Relaxed point defects in LaRu4Sb12 (Im-3)

Each is one defect in a periodic cell, named by the atoms that it adds and removes. Nearby atoms may have rearranged, and its site needn't be the most stable one. Unless it was free, the lattice is the bulk crystal's, which may come from another functional.

One La vacancy (La2Ru12Sb36), relaxed in PBEsol:
50
Lattice="0 -9.2669 0 0 0 9.2669 -13.9003 23.1672 -13.9003" pbc="T T T"
Sb -12.431 18.534 -10.735
Sb -10.736 12.426 -9.267
Sb -10.736 15.375 -9.267
Sb -12.431 18.534 -7.798
Ru -6.95 6.95 -6.95
Ru -11.562 11.563 -6.97
Ru -6.95 11.584 -6.95
Ru -11.562 16.238 -6.97
Sb -7.84 4.633 -6.103
Sb -9.262 7.793 -6.109
Sb -9.262 10.741 -6.109
Sb -10.82 13.9 -6.084
Sb -6.115 1.474 -4.633
La -4.672 4.633 -4.633
Sb -6.115 7.793 -4.633
Sb -12.446 17.035 -4.633
Sb -12.446 20.032 -4.633
Sb -7.84 4.633 -3.164
Sb -9.262 7.793 -3.158
Sb -9.262 10.741 -3.158
Sb -10.82 13.9 -3.182
Ru -2.338 -2.338 -2.336
Ru -2.338 2.338 -2.336
Ru -6.95 6.95 -2.317
Ru -11.562 11.563 -2.297
Ru -6.95 11.584 -2.317
Ru -11.562 16.238 -2.297
Sb -3.08 0 -1.451
Sb -4.638 3.159 -1.476
Sb -4.638 6.108 -1.476
Sb -6.06 9.267 -1.47
Sb -1.455 -6.132 0
Sb -1.455 -3.135 0
Sb -7.785 6.107 0
La -9.229 9.267 0
Sb -7.785 12.427 0
Sb -3.08 0 1.451
Sb -4.638 3.159 1.476
Sb -4.638 6.108 1.476
Sb -6.06 9.267 1.47
Ru -2.338 -2.338 2.336
Ru -2.338 2.338 2.336
Sb 0 -7.811 3.142
Sb 0 -1.456 3.142
Sb -1.469 -4.633 3.165
Sb -3.164 -1.474 4.633
Sb -3.164 1.474 4.633
Sb 0 -7.811 6.125
Sb -1.469 -4.633 6.102
Sb 0 -1.456 6.125

One Ru vacancy (La3Ru11Sb36), relaxed in PBEsol:
50
Lattice="0 -9.2669 0 0 0 9.2669 -13.9003 23.1672 -13.9003" pbc="T T T"
Ru -11.584 11.584 -11.584
Sb -12.402 18.49 -10.765
Sb -13.846 15.376 -10.745
Sb -10.73 12.403 -9.266
Sb -10.77 15.394 -9.312
Sb -13.898 15.358 -7.761
Sb -12.421 18.533 -7.79
Ru -11.584 11.584 -6.95
Ru -11.584 16.217 -6.95
Ru -6.948 2.319 -6.942
Ru -6.961 6.95 -6.946
Sb -7.781 4.633 -6.09
Sb -9.269 7.809 -6.14
Sb -9.264 10.736 -6.116
Sb -10.747 13.901 -6.11
Sb -6.087 1.485 -4.628
La -4.633 4.633 -4.633
Sb -6.119 7.787 -4.621
Sb -12.397 17.04 -4.589
Sb -12.437 20.031 -4.635
Sb -7.777 4.631 -3.156
Sb -9.321 7.791 -3.156
Sb -9.267 10.754 -3.16
Sb -10.765 13.944 -3.136
Ru -7.002 6.955 -2.303
Ru -6.953 11.582 -2.308
Sb -3.162 0 -1.481
Sb -4.63 3.167 -1.481
Sb -4.647 6.108 -1.493
Sb -6.117 9.264 -1.462
Sb -1.454 -6.118 -0.012
Sb -1.472 -3.157 -0.009
La -0.076 -0.035 -0.012
Sb -7.813 6.118 0.012
La -9.191 9.302 0.012
Sb -7.795 12.424 0.009
Sb -3.15 0.003 1.462
Sb -4.62 3.158 1.493
Sb -4.637 6.1 1.481
Sb -6.105 9.267 1.481
Ru -2.314 -2.315 2.308
Ru -2.265 2.312 2.303
Sb -1.49 -4.631 3.156
Sb 0 -1.488 3.16
Sb -3.179 -1.485 4.628
Sb -3.148 1.48 4.621
Sb -1.485 -4.633 6.09
Sb -0.003 -1.469 6.116
Ru -2.319 -2.319 6.942
Ru -2.306 2.317 6.946

One Sb vacancy (La3Ru12Sb35), relaxed in PBEsol:
50
Lattice="0 -9.2669 0 0 0 9.2669 -13.9003 23.1672 -13.9003" pbc="T T T"
Ru -11.612 11.632 -11.599
Sb -12.368 18.527 -10.722
Sb -10.713 12.426 -9.273
Sb -10.743 15.381 -9.302
Sb -12.413 18.557 -7.811
Ru -11.585 11.597 -6.961
Ru -11.613 16.223 -6.98
Ru -6.951 6.946 -6.949
Ru -6.954 11.574 -6.945
Sb -7.786 4.628 -6.102
Sb -9.273 7.798 -6.119
Sb -9.275 10.736 -6.105
Sb -10.74 13.909 -6.127
Sb -12.424 19.987 -4.652
Sb -6.089 1.478 -4.628
La -4.698 4.635 -4.571
Sb -6.101 7.782 -4.631
Sb -12.428 17.029 -4.636
Sb -7.789 4.629 -3.164
Sb -10.745 13.939 -3.196
Sb -9.251 7.816 -3.148
Sb -9.277 10.747 -3.138
Ru -6.947 6.94 -2.312
Ru -6.949 11.579 -2.316
Ru -11.509 16.266 -2.349
Sb -3.16 0.009 -1.493
Sb -4.627 3.164 -1.485
Sb -4.625 6.103 -1.471
Sb -6.114 9.262 -1.469
Sb -1.472 -6.138 -0.003
Sb -1.476 -3.18 -0.018
Sb -7.811 6.111 0.006
Sb -7.8 12.416 0.003
La -9.203 9.269 0.062
Sb -3.155 0.039 1.437
Sb -4.649 3.183 1.486
Sb -4.624 6.114 1.495
Sb -6.111 9.262 1.47
Ru -2.288 -2.268 2.301
Ru -2.391 2.366 2.285
Sb -1.533 -4.64 3.178
Sb 0 -1.65 3.173
Sb -3.187 -1.474 4.628
Sb -3.158 1.48 4.599
Sb -1.487 -4.61 6.089
Sb 0 -1.459 6.091
Sb 0 -7.832 6.291
Ru -2.316 -2.303 6.939
Ru -2.288 2.323 6.921
La 0 -0.226 9.206
